Relaxed structures from a DFT study of gaseous AlCl2(OPh); name: dichloro(phenoxo)aluminium

They can include metastable forms and fragments. An ion may have rearranged or come apart. Learned potentials proposed many of the starting structures.

The neutral form of AlCl2(OPh) (1 Al, 6 C, 2 Cl, 5 H and 1 O atoms, singlet), relaxed in ωB97X-D3(BJ):
15
pbc="F F F"
Al 2.586 -0.968 1.681
Cl 4.315 -2.084 1.475
Cl 2.162 -0.082 3.508
C -0.465 0.366 0.799
C -1.656 0.907 0.312
C -1.975 0.817 -1.044
C -1.089 0.179 -1.916
C 0.104 -0.365 -1.441
C 0.416 -0.27 -0.081
O 1.59 -0.816 0.35
H -0.215 0.437 1.861
H -2.341 1.404 1.004
H -2.909 1.242 -1.42
H -1.329 0.101 -2.98
H 0.806 -0.868 -2.109

The cation of AlCl2(OPh) (1 Al, 6 C, 2 Cl, 5 H and 1 O atoms, charge +1, doublet), relaxed in ωB97X-D3(BJ):
15
pbc="F F F"
Al -0.38 1.364 2.961
Cl -1.039 3.165 3.635
Cl 0.506 -0.187 3.962
C -1.012 0.531 -0.996
C -0.661 -0.215 -2.091
C 0.428 -1.122 -2.007
C 1.169 -1.275 -0.802
C 0.839 -0.54 0.306
C -0.266 0.384 0.233
O -0.619 1.108 1.241
H -1.839 1.244 -1.01
H -1.213 -0.116 -3.029
H 0.703 -1.715 -2.884
H 2.001 -1.982 -0.767
H 1.384 -0.642 1.248

The anion of AlCl2(OPh) (1 Al, 6 C, 2 Cl, 5 H and 1 O atoms, charge -1, doublet), relaxed in ωB97X-D3(BJ):
15
pbc="F F F"
Al 2.691 -0.928 1.743
Cl 3.561 -1.815 -0.068
Cl 1.541 -2.509 2.743
C -0.18 1.586 0.235
C -1.31 1.658 -0.579
C -1.813 0.513 -1.206
C -1.159 -0.707 -1.001
C -0.028 -0.792 -0.188
C 0.483 0.359 0.447
O 1.558 0.331 1.232
H 0.22 2.476 0.729
H -1.804 2.624 -0.726
H -2.7 0.57 -1.844
H -1.535 -1.616 -1.483
H 0.474 -1.75 -0.033

The neutral form of AlCl(OPh) (1 Al, 6 C, 1 Cl, 5 H and 1 O atoms, doublet), relaxed in ωB97X-D3(BJ):
14
pbc="F F F"
Al -1.356 2.471 -2.25
Cl -0.264 1.897 -3.963
C 0.423 -0.155 -0.825
C 1.074 -1.181 -0.139
C 0.805 -1.416 1.211
C -0.125 -0.612 1.875
C -0.782 0.416 1.2
C -0.507 0.645 -0.152
O -1.163 1.659 -0.786
H 0.632 0.031 -1.881
H 1.8 -1.804 -0.669
H 1.318 -2.221 1.744
H -0.343 -0.786 2.933
H -1.512 1.053 1.705

The cation of AlCl(OPh) (1 Al, 6 C, 1 Cl, 5 H and 1 O atoms, charge +1, singlet), relaxed in ωB97X-D3(BJ):
14
pbc="F F F"
Al -1.171 2.348 -2.415
Cl -1.831 3.667 -3.763
C 0.735 -0.579 -0.791
C 1.188 -1.492 0.163
C 0.717 -1.432 1.476
C -0.214 -0.458 1.844
C -0.679 0.464 0.905
C -0.19 0.379 -0.393
O -0.65 1.299 -1.343
H 1.095 -0.612 -1.822
H 1.915 -2.255 -0.127
H 1.076 -2.15 2.217
H -0.584 -0.411 2.871
H -1.406 1.232 1.178

The anion of AlCl(OPh) (1 Al, 6 C, 1 Cl, 5 H and 1 O atoms, charge -1, singlet), relaxed in ωB97X-D3(BJ):
14
pbc="F F F"
Al -1.071 2.975 -2.001
Cl -0.576 1.361 -3.555
C 0.851 0.27 -0.545
C 1.322 -0.934 -0.023
C 0.631 -1.601 0.995
C -0.552 -1.037 1.482
C -1.033 0.167 0.967
C -0.341 0.848 -0.057
O -0.799 2.011 -0.504
H 1.381 0.777 -1.353
H 2.247 -1.363 -0.425
H 1.007 -2.546 1.398
H -1.112 -1.542 2.277
H -1.958 0.613 1.344
